Relaxed structures from a DFT study of As on Si's site at the Si core of the basal 30° Shockley partial in SiC (P63mc)

They can include metastable forms and reference structures, such as a clean host or a free molecule. Learned potentials proposed many of the starting structures, and made any amorphous part.

The defect in the perfect supercell (AsC448Si447, charge -1), relaxed in r2SCAN:
896
Lattice="18.6574 -20.1532 -1.5388 18.6574 20.1532 1.5388 0 0 12.3107" pbc="T T T"
Si 17.755 -17.617 0.022
C 17.765 -15.735 -0.005
Si 15.985 -15.111 -0.003
Si 21.323 -15.111 -0.002
C 15.991 -13.226 0
C 21.322 -13.226 -0.001
Si 14.213 -12.595 0.001
Si 19.546 -12.593 0
Si 24.878 -12.596 -0.001
C 14.216 -10.701 0.002
C 19.547 -10.701 0.002
C 24.878 -10.702 0.002
Si 10.662 -10.078 0.002
Si 15.993 -10.076 0.002
Si 21.324 -10.077 0.002
Si 26.655 -10.078 0.002
C 10.661 -8.19 0
C 15.992 -8.189 0
C 21.323 -8.189 0
C 26.653 -8.19 0.001
Si 7.108 -7.56 -0.001
Si 12.438 -7.559 0
Si 17.769 -7.558 0
Si 23.1 -7.558 0
Si 28.43 -7.56 0
C 7.106 -5.665 -0.004
C 12.437 -5.664 -0.003
C 17.767 -5.664 -0.002
C 23.098 -5.664 -0.002
C 28.428 -5.665 -0.002
Si 5.33 -5.043 -0.003
Si 10.66 -5.04 -0.003
Si 15.991 -5.04 -0.002
Si 21.321 -5.04 -0.002
Si 26.651 -5.041 -0.001
Si 31.98 -5.043 -0.002
C 5.331 -3.153 -0.001
C 10.662 -3.152 -0.001
C 15.992 -3.152 0
C 21.322 -3.152 0
C 26.652 -3.152 0.001
C 31.982 -3.152 0.002
Si 3.558 -2.527 0
Si 8.886 -2.521 -0.001
Si 14.215 -2.521 0
Si 19.546 -2.52 0
Si 24.876 -2.521 0.001
Si 30.204 -2.522 0.002
C 3.558 -0.628 0.005
C 8.887 -0.627 0.002
C 14.217 -0.626 0.002
C 19.547 -0.626 0.002
C 24.878 -0.626 0.003
C 30.208 -0.626 0.005
C 35.506 -0.639 0.007
As 0.002 0.006 0.007
Si 5.342 0 0.003
Si 10.664 -0.002 0.001
Si 15.993 -0.002 0.001
Si 21.324 -0.002 0.002
Si 26.653 -0.001 0.004
Si 31.98 0.001 0.005
C 18.658 -18.265 1.54
Si 20.437 -17.631 1.541
C 15.1 -15.739 1.534
C 20.431 -15.739 1.533
Si 18.656 -15.111 1.537
C 13.325 -13.227 1.539
C 18.657 -13.226 1.538
C 23.988 -13.227 1.537
Si 16.879 -12.594 1.539
Si 22.212 -12.594 1.539
C 11.551 -10.702 1.541
C 16.882 -10.701 1.541
C 22.213 -10.701 1.541
Si 13.327 -10.077 1.541
Si 18.658 -10.076 1.541
Si 23.99 -10.077 1.541
C 7.996 -8.19 1.539
C 13.327 -8.189 1.539
C 18.657 -8.189 1.539
C 23.988 -8.189 1.539
C 29.319 -8.19 1.54
Si 9.773 -7.559 1.539
Si 15.103 -7.558 1.539
Si 20.434 -7.558 1.539
Si 25.765 -7.559 1.539
C 9.771 -5.665 1.536
C 15.102 -5.664 1.536
C 20.433 -5.664 1.537
C 25.763 -5.664 1.537
C 31.093 -5.665 1.537
Si 7.995 -5.041 1.536
Si 13.325 -5.04 1.536
Si 18.656 -5.04 1.537
Si 23.986 -5.04 1.537
Si 29.316 -5.041 1.537
C 7.996 -3.152 1.537
C 13.327 -3.152 1.538
C 18.657 -3.151 1.539
C 23.987 -3.152 1.54
C 29.317 -3.152 1.54
Si 6.222 -2.522 1.539
Si 11.551 -2.521 1.538
Si 16.881 -2.52 1.539
Si 22.211 -2.52 1.54
Si 27.54 -2.52 1.541
Si 32.867 -2.524 1.542
C 6.222 -0.627 1.543
C 11.552 -0.626 1.541
C 16.882 -0.626 1.541
C 22.212 -0.626 1.541
C 27.543 -0.626 1.543
C 32.872 -0.628 1.545
Si 2.699 0.006 1.548
Si 8.001 -0.002 1.541
Si 13.329 -0.002 1.54
Si 18.658 -0.002 1.541
Si 23.989 -0.002 1.542
Si 29.318 -0.001 1.544
C 2.667 1.888 1.538
C 7.998 1.886 1.538
C 13.328 1.886 1.538
C 18.658 1.886 1.539
C 23.988 1.886 1.54
C 29.318 1.887 1.541
C 34.648 1.888 1.541
Si 4.451 2.521 1.538
Si 9.775 2.518 1.538
Si 15.104 2.517 1.538
Si 20.434 2.517 1.539
Si 25.764 2.517 1.54
Si 31.092 2.519 1.541
C 4.44 4.413 1.534
C 9.771 4.412 1.535
C 15.102 4.412 1.536
C 20.433 4.412 1.537
C 25.763 4.412 1.537
C 31.093 4.413 1.536
Si 7.996 5.037 1.535
Si 13.326 5.036 1.536
Si 18.656 5.035 1.537
Si 23.986 5.036 1.538
Si 29.315 5.037 1.537
C 7.996 6.925 1.538
C 13.327 6.924 1.538
C 18.657 6.924 1.539
C 23.987 6.924 1.539
C 29.317 6.925 1.539
Si 11.55 7.556 1.538
Si 16.88 7.554 1.539
Si 22.211 7.555 1.539
Si 27.541 7.556 1.54
C 16.882 9.449 1.541
C 22.212 9.45 1.541
C 11.551 9.45 1.541
C 27.543 9.45 1.541
Si 13.328 10.073 1.541
Si 18.659 10.072 1.541
Si 23.989 10.073 1.541
C 13.326 11.962 1.54
C 18.658 11.962 1.539
C 23.988 11.962 1.539
Si 15.102 12.591 1.539
Si 20.434 12.59 1.538
C 15.1 14.487 1.535
C 20.432 14.488 1.535
Si 18.655 15.103 1.535
C 18.657 17.006 1.54
Si 16.871 17.602 1.541
Si 18.649 -20.147 1.572
C 0.911 -0.641 1.578
Si 34.632 0.007 1.568
Si 17.766 -17.631 3.082
C 17.766 -15.739 3.072
Si 15.988 -15.113 3.074
Si 21.322 -15.114 3.074
C 15.991 -13.227 3.078
C 21.322 -13.227 3.076
Si 14.214 -12.595 3.078
Si 19.546 -12.594 3.078
Si 24.878 -12.596 3.077
C 14.216 -10.702 3.08
C 19.547 -10.701 3.08
C 24.878 -10.702 3.08
Si 10.662 -10.078 3.08
Si 15.993 -10.077 3.08
Si 21.324 -10.077 3.08
Si 26.655 -10.078 3.08
C 10.661 -8.19 3.078
C 15.992 -8.189 3.078
C 21.323 -8.189 3.078
C 26.653 -8.19 3.078
Si 7.108 -7.56 3.077
Si 12.438 -7.559 3.078
Si 17.769 -7.558 3.078
Si 23.1 -7.558 3.078
Si 28.43 -7.56 3.078
C 7.106 -5.665 3.074
C 12.437 -5.664 3.075
C 17.767 -5.664 3.075
C 23.098 -5.664 3.076
C 28.428 -5.665 3.076
Si 5.331 -5.043 3.075
Si 10.66 -5.041 3.075
Si 15.991 -5.04 3.076
Si 21.321 -5.04 3.076
Si 26.651 -5.04 3.076
Si 31.98 -5.043 3.076
C 5.332 -3.153 3.077
C 10.662 -3.152 3.077
C 15.992 -3.151 3.077
C 21.322 -3.152 3.078
C 26.652 -3.152 3.079
C 31.982 -3.152 3.08
Si 3.557 -2.525 3.081
Si 8.886 -2.521 3.077
Si 14.215 -2.521 3.077
Si 19.546 -2.52 3.078
Si 24.876 -2.521 3.079
Si 30.204 -2.521 3.08
C 3.559 -0.629 3.085
C 8.887 -0.627 3.08
C 14.217 -0.626 3.079
C 19.547 -0.626 3.08
C 24.878 -0.626 3.081
C 30.208 -0.627 3.083
C 35.54 -0.628 3.085
Si 5.339 -0.001 3.082
Si 10.664 -0.002 3.079
Si 15.993 -0.002 3.079
Si 21.323 -0.002 3.08
Si 26.654 -0.001 3.081
Si 31.98 0 3.086
C 5.332 1.887 3.077
C 10.663 1.886 3.077
C 15.993 1.886 3.078
C 21.323 1.886 3.079
C 26.653 1.887 3.08
C 31.983 1.887 3.08
Si 7.111 2.519 3.076
Si 12.439 2.517 3.077
Si 17.769 2.517 3.078
Si 23.099 2.517 3.079
Si 28.428 2.518 3.08
Si 33.754 2.522 3.084
C 7.106 4.413 3.073
C 12.437 4.412 3.075
C 17.768 4.412 3.076
C 23.098 4.412 3.076
C 28.428 4.412 3.076
Si 5.331 5.038 3.074
Si 10.661 5.036 3.075
Si 15.991 5.035 3.076
Si 21.321 5.035 3.076
Si 26.651 5.036 3.076
Si 31.979 5.039 3.075
C 10.661 6.925 3.077
C 15.992 6.924 3.077
C 21.322 6.924 3.078
C 26.652 6.925 3.078
Si 8.885 7.556 3.077
Si 14.215 7.555 3.078
Si 19.546 7.555 3.078
Si 24.876 7.555 3.078
Si 30.205 7.557 3.079
C 14.216 9.45 3.08
C 19.547 9.449 3.08
C 24.878 9.45 3.08
C 8.886 9.45 3.08
Si 10.662 10.074 3.08
Si 15.993 10.073 3.08
Si 21.324 10.072 3.08
Si 26.654 10.074 3.08
C 15.992 11.962 3.078
C 21.323 11.962 3.078
Si 12.437 12.593 3.078
Si 17.768 12.59 3.078
Si 23.101 12.591 3.077
C 17.766 14.488 3.074
C 23.099 14.487 3.074
Si 15.987 15.105 3.076
Si 21.324 15.105 3.075
C 15.988 16.998 3.081
C 21.326 16.997 3.078
Si 19.552 17.602 3.088
C 18.659 -18.266 4.617
Si 20.435 -17.633 4.615
C 15.1 -15.74 4.612
C 20.431 -15.74 4.611
Si 18.656 -15.113 4.612
C 13.325 -13.227 4.617
C 18.657 -13.226 4.616
C 23.988 -13.228 4.615
Si 16.88 -12.594 4.617
Si 22.212 -12.595 4.616
C 11.551 -10.702 4.619
C 16.882 -10.701 4.619
C 22.213 -10.702 4.619
Si 13.327 -10.077 4.619
Si 18.658 -10.076 4.619
Si 23.99 -10.077 4.618
C 7.996 -8.19 4.617
C 13.327 -8.189 4.617
C 18.657 -8.189 4.617
C 23.988 -8.19 4.617
C 29.319 -8.19 4.617
Si 9.773 -7.559 4.616
Si 15.103 -7.558 4.616
Si 20.434 -7.558 4.617
Si 25.765 -7.559 4.617
C 9.771 -5.665 4.614
C 15.102 -5.664 4.614
C 20.433 -5.664 4.614
C 25.763 -5.664 4.615
C 31.093 -5.665 4.614
Si 7.995 -5.041 4.614
Si 13.325 -5.04 4.614
Si 18.656 -5.04 4.615
Si 23.986 -5.04 4.615
Si 29.316 -5.041 4.615
C 7.997 -3.152 4.615
C 13.327 -3.152 4.616
C 18.657 -3.151 4.617
C 23.987 -3.152 4.617
C 29.317 -3.152 4.618
Si 6.222 -2.522 4.617
Si 11.551 -2.521 4.616
Si 16.881 -2.52 4.617
Si 22.211 -2.52 4.617
Si 27.541 -2.521 4.618
Si 32.87 -2.522 4.62
C 0.894 -0.629 4.625
C 6.222 -0.627 4.62
C 11.552 -0.626 4.618
C 16.882 -0.626 4.618
C 22.212 -0.626 4.619
C 27.543 -0.626 4.621
C 32.874 -0.626 4.623
Si 2.671 0 4.624
Si 8 -0.002 4.619
Si 13.329 -0.002 4.618
Si 18.659 -0.002 4.618
Si 23.989 -0.002 4.619
Si 29.318 -0.001 4.622
Si 34.647 0 4.627
C 2.667 1.887 4.616
C 7.998 1.887 4.616
C 13.328 1.886 4.616
C 18.658 1.886 4.617
C 23.988 1.886 4.618
C 29.318 1.887 4.619
C 34.649 1.888 4.619
Si 4.445 2.519 4.616
Si 9.775 2.518 4.615
Si 15.104 2.517 4.616
Si 20.434 2.517 4.617
Si 25.764 2.517 4.618
Si 31.092 2.518 4.619
C 4.44 4.413 4.611
C 9.771 4.412 4.613
C 15.102 4.412 4.614
C 20.433 4.412 4.615
C 25.763 4.412 4.615
C 31.093 4.413 4.614
Si 7.996 5.037 4.613
Si 13.326 5.036 4.614
Si 18.656 5.035 4.615
Si 23.986 5.035 4.615
Si 29.315 5.037 4.615
C 7.996 6.925 4.615
C 13.326 6.924 4.616
C 18.657 6.924 4.617
C 23.987 6.924 4.617
C 29.317 6.925 4.617
Si 11.55 7.556 4.616
Si 16.88 7.555 4.617
Si 22.211 7.555 4.617
Si 27.541 7.556 4.617
C 11.551 9.45 4.619
C 16.882 9.449 4.619
C 22.212 9.45 4.619
C 27.543 9.45 4.619
Si 13.328 10.073 4.619
Si 18.659 10.072 4.619
Si 23.989 10.073 4.619
C 13.326 11.962 4.617
C 18.658 11.962 4.617
C 23.988 11.962 4.617
Si 15.102 12.591 4.617
Si 20.434 12.59 4.616
C 15.1 14.487 4.614
C 20.432 14.487 4.612
Si 18.654 15.105 4.616
C 18.655 16.997 4.62
Si 16.878 17.626 4.62
Si 17.766 -17.631 6.15
C 17.765 -15.739 6.149
Si 21.322 -15.114 6.149
Si 15.988 -15.113 6.151
C 15.991 -13.226 6.155
C 21.322 -13.227 6.154
Si 14.214 -12.595 6.156
Si 19.546 -12.594 6.154
Si 24.878 -12.596 6.154
C 14.216 -10.702 6.158
C 19.547 -10.701 6.158
C 24.878 -10.702 6.157
Si 10.662 -10.078 6.157
Si 15.993 -10.077 6.157
Si 21.324 -10.077 6.157
Si 26.655 -10.078 6.157
C 10.661 -8.19 6.155
C 15.992 -8.189 6.156
C 21.323 -8.189 6.156
C 26.653 -8.19 6.156
Si 7.108 -7.56 6.155
Si 12.438 -7.559 6.155
Si 17.769 -7.558 6.155
Si 23.1 -7.558 6.155
Si 28.43 -7.56 6.156
C 7.106 -5.665 6.152
C 12.437 -5.664 6.153
C 17.767 -5.664 6.153
C 23.098 -5.664 6.153
C 28.428 -5.665 6.153
Si 5.33 -5.042 6.152
Si 10.66 -5.04 6.153
Si 15.991 -5.04 6.153
Si 21.321 -5.04 6.154
Si 26.651 -5.04 6.154
Si 31.981 -5.042 6.154
C 5.331 -3.152 6.154
C 10.662 -3.152 6.154
C 15.992 -3.152 6.155
C 21.322 -3.152 6.156
C 26.652 -3.152 6.157
C 31.983 -3.152 6.157
Si 3.557 -2.523 6.155
Si 8.886 -2.521 6.155
Si 14.215 -2.521 6.155
Si 19.546 -2.52 6.156
Si 24.876 -2.521 6.157
Si 30.205 -2.521 6.157
C 3.557 -0.627 6.16
C 8.887 -0.627 6.157
C 14.217 -0.626 6.157
C 19.547 -0.626 6.157
C 24.878 -0.626 6.159
C 30.208 -0.626 6.161
C 35.541 -0.627 6.162
Si 0 0 6.161
Si 5.335 -0.001 6.158
Si 10.664 -0.002 6.157
Si 15.993 -0.002 6.157
Si 21.324 -0.002 6.158
Si 26.653 -0.001 6.159
Si 31.982 -0.001 6.161
C 5.332 1.887 6.154
C 10.663 1.886 6.154
C 15.992 1.886 6.155
C 21.323 1.886 6.156
C 26.652 1.887 6.158
C 31.983 1.887 6.158
Si 7.11 2.518 6.154
Si 12.439 2.517 6.154
Si 17.769 2.517 6.155
Si 23.099 2.517 6.156
Si 28.428 2.518 6.157
Si 33.756 2.52 6.156
C 7.106 4.413 6.151
C 12.437 4.412 6.152
C 17.768 4.412 6.153
C 23.098 4.412 6.154
C 28.428 4.412 6.153
Si 5.33 5.038 6.151
Si 10.661 5.036 6.152
Si 15.991 5.035 6.153
Si 21.321 5.035 6.154
Si 26.651 5.036 6.154
Si 31.98 5.038 6.153
C 10.661 6.925 6.154
C 15.992 6.924 6.155
C 21.322 6.924 6.155
C 26.652 6.925 6.156
Si 8.885 7.556 6.155
Si 14.215 7.555 6.155
Si 19.546 7.555 6.156
Si 24.876 7.555 6.156
Si 30.206 7.557 6.156
C 14.216 9.45 6.158
C 19.547 9.449 6.158
C 24.878 9.45 6.158
C 8.886 9.451 6.158
Si 10.663 10.074 6.157
Si 15.993 10.072 6.158
Si 21.324 10.073 6.157
Si 26.654 10.074 6.157
C 15.992 11.962 6.156
C 21.323 11.962 6.155
Si 12.437 12.593 6.156
Si 17.768 12.59 6.156
Si 23.1 12.592 6.155
C 17.766 14.486 6.153
C 23.098 14.488 6.151
Si 15.989 15.109 6.153
Si 21.322 15.109 6.153
C 15.991 17 6.157
C 21.323 17 6.155
Si 19.549 17.627 6.159
Si 18.649 -20.146 7.673
C 18.658 -18.264 7.694
Si 20.437 -17.63 7.689
C 15.1 -15.739 7.689
C 20.431 -15.739 7.688
Si 18.656 -15.11 7.686
C 13.325 -13.227 7.694
C 18.657 -13.226 7.693
C 23.988 -13.227 7.693
Si 16.879 -12.594 7.694
Si 22.212 -12.594 7.693
C 11.551 -10.702 7.697
C 16.882 -10.701 7.697
C 22.213 -10.701 7.696
Si 13.327 -10.077 7.696
Si 18.658 -10.076 7.696
Si 23.99 -10.077 7.696
C 7.996 -8.19 7.694
C 13.327 -8.189 7.694
C 18.657 -8.189 7.694
C 23.988 -8.189 7.695
C 29.319 -8.19 7.695
Si 9.773 -7.559 7.694
Si 15.103 -7.558 7.694
Si 20.434 -7.558 7.694
Si 25.765 -7.559 7.694
C 9.771 -5.665 7.691
C 15.102 -5.664 7.692
C 20.433 -5.664 7.692
C 25.763 -5.664 7.692
C 31.093 -5.665 7.692
Si 7.995 -5.041 7.691
Si 13.325 -5.04 7.692
Si 18.656 -5.04 7.692
Si 23.986 -5.04 7.693
Si 29.316 -5.041 7.692
C 7.997 -3.152 7.693
C 13.327 -3.152 7.693
C 18.657 -3.151 7.694
C 23.987 -3.152 7.695
C 29.318 -3.152 7.696
Si 6.222 -2.522 7.693
Si 11.551 -2.521 7.694
Si 16.881 -2.52 7.694
Si 22.211 -2.52 7.695
Si 27.541 -2.52 7.696
Si 32.871 -2.522 7.696
C 0.894 -0.628 7.7
C 6.222 -0.627 7.697
C 11.552 -0.626 7.696
C 16.882 -0.626 7.696
C 22.212 -0.626 7.697
C 27.543 -0.626 7.699
C 32.874 -0.626 7.7
Si 2.671 0.001 7.696
Si 8 -0.002 7.696
Si 13.329 -0.002 7.695
Si 18.658 -0.002 7.696
Si 23.989 -0.002 7.697
Si 29.318 -0.001 7.699
Si 34.647 0 7.695
C 2.667 1.887 7.694
C 7.998 1.886 7.693
C 13.328 1.886 7.694
C 18.658 1.886 7.695
C 23.988 1.886 7.696
C 29.318 1.887 7.697
C 34.649 1.888 7.696
Si 4.446 2.519 7.692
Si 9.775 2.517 7.693
Si 15.104 2.517 7.694
Si 20.434 2.517 7.695
Si 25.764 2.517 7.696
Si 31.093 2.519 7.695
C 4.44 4.413 7.689
C 9.771 4.412 7.691
C 15.102 4.412 7.692
C 20.433 4.412 7.692
C 25.763 4.412 7.693
C 31.092 4.413 7.691
Si 7.996 5.037 7.69
Si 13.326 5.036 7.692
Si 18.656 5.035 7.692
Si 23.986 5.035 7.693
Si 29.315 5.037 7.692
C 7.996 6.925 7.693
C 13.326 6.924 7.694
C 18.657 6.924 7.694
C 23.987 6.924 7.694
C 29.317 6.925 7.695
Si 11.55 7.556 7.694
Si 16.88 7.555 7.694
Si 22.211 7.555 7.695
Si 27.541 7.556 7.695
C 16.882 9.449 7.697
C 22.212 9.45 7.697
C 11.551 9.45 7.696
C 27.543 9.45 7.697
Si 13.328 10.073 7.696
Si 18.659 10.072 7.697
Si 23.989 10.073 7.696
C 13.327 11.962 7.695
C 18.658 11.961 7.695
C 23.988 11.962 7.694
Si 15.102 12.592 7.694
Si 20.434 12.591 7.694
C 15.101 14.488 7.691
C 20.432 14.487 7.69
Si 18.655 15.109 7.691
C 18.657 17 7.695
Si 16.879 17.63 7.696
Si 17.755 -17.617 9.209
C 17.765 -15.735 9.226
Si 15.985 -15.11 9.228
Si 21.323 -15.111 9.225
C 15.991 -13.225 9.233
C 21.322 -13.226 9.232
Si 14.213 -12.594 9.234
Si 19.546 -12.593 9.232
Si 24.878 -12.596 9.232
C 14.216 -10.701 9.235
C 19.547 -10.701 9.235
C 24.878 -10.702 9.235
Si 10.662 -10.078 9.235
Si 15.993 -10.076 9.235
Si 21.324 -10.077 9.235
Si 26.655 -10.078 9.235
C 10.661 -8.19 9.233
C 15.992 -8.189 9.233
C 21.323 -8.189 9.233
C 26.653 -8.19 9.234
Si 7.108 -7.56 9.232
Si 12.438 -7.559 9.233
Si 17.769 -7.558 9.233
Si 23.1 -7.558 9.233
Si 28.43 -7.56 9.233
C 7.106 -5.665 9.229
C 12.437 -5.664 9.23
C 17.767 -5.664 9.231
C 23.098 -5.664 9.231
C 28.428 -5.665 9.231
Si 5.331 -5.043 9.229
Si 10.66 -5.04 9.23
Si 15.991 -5.04 9.231
Si 21.321 -5.04 9.231
Si 26.651 -5.04 9.232
Si 31.98 -5.043 9.231
C 5.332 -3.153 9.232
C 10.662 -3.152 9.232
C 15.992 -3.151 9.233
C 21.322 -3.152 9.233
C 26.652 -3.152 9.234
C 31.983 -3.152 9.234
Si 3.558 -2.525 9.23
Si 8.886 -2.521 9.232
Si 14.215 -2.521 9.233
Si 19.546 -2.52 9.233
Si 24.876 -2.521 9.234
Si 30.204 -2.522 9.235
C 3.558 -0.628 9.235
C 8.887 -0.627 9.235
C 14.217 -0.626 9.235
C 19.547 -0.626 9.235
C 24.878 -0.626 9.236
C 30.208 -0.627 9.238
C 35.54 -0.628 9.239
Si 5.339 -0.001 9.234
Si 10.664 -0.002 9.234
Si 15.993 -0.002 9.234
Si 21.323 -0.002 9.235
Si 26.654 -0.001 9.237
Si 31.98 0 9.235
C 5.333 1.887 9.231
C 10.663 1.886 9.232
C 15.993 1.886 9.233
C 21.323 1.886 9.234
C 26.653 1.887 9.235
C 31.983 1.887 9.236
Si 7.111 2.519 9.231
Si 12.439 2.517 9.232
Si 17.769 2.517 9.233
Si 23.099 2.517 9.234
Si 28.428 2.518 9.235
Si 33.754 2.522 9.229
C 7.106 4.413 9.229
C 12.437 4.412 9.23
C 17.768 4.412 9.231
C 23.098 4.412 9.232
C 28.428 4.412 9.231
Si 5.331 5.038 9.227
Si 10.661 5.036 9.23
Si 15.991 5.035 9.231
Si 21.321 5.035 9.232
Si 26.651 5.036 9.232
Si 31.979 5.039 9.23
C 10.661 6.925 9.232
C 15.992 6.924 9.233
C 21.322 6.924 9.233
C 26.652 6.925 9.233
Si 8.885 7.556 9.232
Si 14.215 7.555 9.233
Si 19.546 7.555 9.233
Si 24.876 7.555 9.234
Si 30.205 7.557 9.234
C 14.216 9.45 9.236
C 19.547 9.449 9.236
C 24.878 9.45 9.235
C 8.886 9.45 9.235
Si 10.662 10.074 9.235
Si 15.993 10.073 9.235
Si 21.324 10.073 9.235
Si 26.654 10.074 9.235
C 15.992 11.962 9.233
C 21.323 11.962 9.233
Si 12.437 12.593 9.233
Si 17.768 12.59 9.232
Si 23.1 12.592 9.232
C 17.766 14.486 9.228
C 23.098 14.488 9.229
Si 15.989 15.109 9.23
Si 21.322 15.109 9.229
C 15.991 17 9.234
C 21.323 17 9.232
Si 19.549 17.628 9.232
C 0.91 -0.639 10.748
C 18.657 -18.221 10.771
Si 20.461 -17.616 10.77
C 15.1 -15.739 10.767
C 20.432 -15.735 10.766
Si 18.654 -15.109 10.766
C 13.325 -13.227 10.772
C 18.657 -13.226 10.771
C 23.988 -13.227 10.77
Si 16.879 -12.593 10.772
Si 22.213 -12.594 10.771
C 11.551 -10.702 10.774
C 16.882 -10.701 10.774
C 22.213 -10.702 10.774
Si 13.327 -10.077 10.774
Si 18.658 -10.076 10.774
Si 23.99 -10.077 10.774
C 7.996 -8.19 10.772
C 13.327 -8.189 10.772
C 18.657 -8.189 10.772
C 23.988 -8.189 10.772
C 29.319 -8.19 10.773
Si 9.773 -7.559 10.771
Si 15.103 -7.558 10.772
Si 20.434 -7.558 10.772
Si 25.765 -7.559 10.772
C 9.771 -5.664 10.769
C 15.102 -5.664 10.769
C 20.433 -5.664 10.77
C 25.763 -5.664 10.77
C 31.093 -5.665 10.769
Si 7.996 -5.041 10.769
Si 13.325 -5.04 10.77
Si 18.656 -5.04 10.77
Si 23.986 -5.04 10.77
Si 29.316 -5.041 10.77
C 7.997 -3.152 10.771
C 13.327 -3.152 10.771
C 18.657 -3.151 10.772
C 23.987 -3.152 10.773
C 29.317 -3.152 10.773
Si 6.222 -2.522 10.771
Si 11.551 -2.521 10.771
Si 16.881 -2.52 10.772
Si 22.211 -2.52 10.773
Si 27.54 -2.52 10.774
Si 32.868 -2.524 10.774
C 6.223 -0.627 10.775
C 11.552 -0.626 10.774
C 16.882 -0.626 10.774
C 22.212 -0.626 10.774
C 27.543 -0.626 10.776
C 32.873 -0.627 10.779
Si 2.699 0.006 10.771
Si 8.001 -0.002 10.774
Si 13.329 -0.002 10.773
Si 18.659 -0.002 10.774
Si 23.989 -0.002 10.775
Si 29.318 -0.001 10.776
Si 34.633 0.007 10.755
C 2.668 1.888 10.771
C 7.998 1.887 10.771
C 13.328 1.886 10.771
C 18.658 1.886 10.772
C 23.988 1.886 10.774
C 29.318 1.887 10.775
C 34.648 1.889 10.773
Si 4.451 2.521 10.769
Si 9.775 2.518 10.77
Si 15.104 2.517 10.771
Si 20.434 2.517 10.772
Si 25.764 2.517 10.773
Si 31.092 2.519 10.773
C 4.44 4.413 10.766
C 9.771 4.412 10.768
C 15.102 4.412 10.769
C 20.433 4.412 10.77
C 25.763 4.412 10.77
C 31.093 4.413 10.769
Si 7.996 5.037 10.768
Si 13.326 5.036 10.769
Si 18.656 5.035 10.77
Si 23.986 5.035 10.771
Si 29.315 5.037 10.77
C 7.996 6.925 10.771
C 13.326 6.924 10.771
C 18.657 6.924 10.772
C 23.987 6.924 10.772
C 29.317 6.925 10.772
Si 11.55 7.556 10.771
Si 16.88 7.555 10.772
Si 22.211 7.555 10.772
Si 27.541 7.556 10.773
C 11.551 9.45 10.774
C 16.882 9.449 10.774
C 22.212 9.45 10.774
C 27.543 9.45 10.774
Si 13.328 10.073 10.774
Si 18.659 10.072 10.774
Si 23.989 10.073 10.774
C 13.326 11.962 10.773
C 18.658 11.962 10.772
C 23.989 11.962 10.772
Si 15.102 12.591 10.771
Si 20.434 12.59 10.771
C 15.1 14.487 10.768
C 20.432 14.487 10.767
Si 18.654 15.105 10.766
C 18.656 16.998 10.77
Si 16.878 17.627 10.771
C 5.333 1.887 12.31
C 10.663 1.887 12.31
C 15.992 1.886 12.311
C 21.323 1.886 12.312
C 26.653 1.887 12.313
C 31.983 1.888 12.313
Si 7.112 2.519 12.309
Si 12.439 2.517 12.31
Si 17.769 2.517 12.311
Si 23.099 2.517 12.312
Si 28.428 2.518 12.313
Si 33.754 2.523 12.311
C 7.106 4.413 12.306
C 12.437 4.412 12.308
C 17.768 4.412 12.309
C 23.098 4.412 12.309
C 28.428 4.412 12.309
Si 5.331 5.039 12.306
Si 10.661 5.036 12.308
Si 15.991 5.035 12.309
Si 21.321 5.035 12.309
Si 26.651 5.036 12.309
Si 31.979 5.039 12.308
C 10.661 6.925 12.31
C 15.992 6.924 12.31
C 21.322 6.924 12.311
C 26.652 6.925 12.311
Si 8.885 7.556 12.31
Si 14.215 7.555 12.311
Si 19.546 7.555 12.311
Si 24.876 7.555 12.311
Si 30.205 7.557 12.311
C 14.216 9.45 12.313
C 19.547 9.449 12.313
C 24.878 9.45 12.313
C 8.886 9.451 12.313
Si 10.663 10.074 12.313
Si 15.993 10.072 12.313
Si 21.324 10.073 12.312
Si 26.654 10.074 12.313
C 15.992 11.962 12.311
C 21.323 11.962 12.311
Si 12.437 12.593 12.311
Si 17.768 12.59 12.31
Si 23.1 12.591 12.31
C 17.766 14.487 12.306
C 23.099 14.487 12.307
Si 15.988 15.105 12.306
Si 21.324 15.105 12.306
C 15.989 16.998 12.31
C 21.325 16.998 12.309
Si 19.552 17.602 12.304
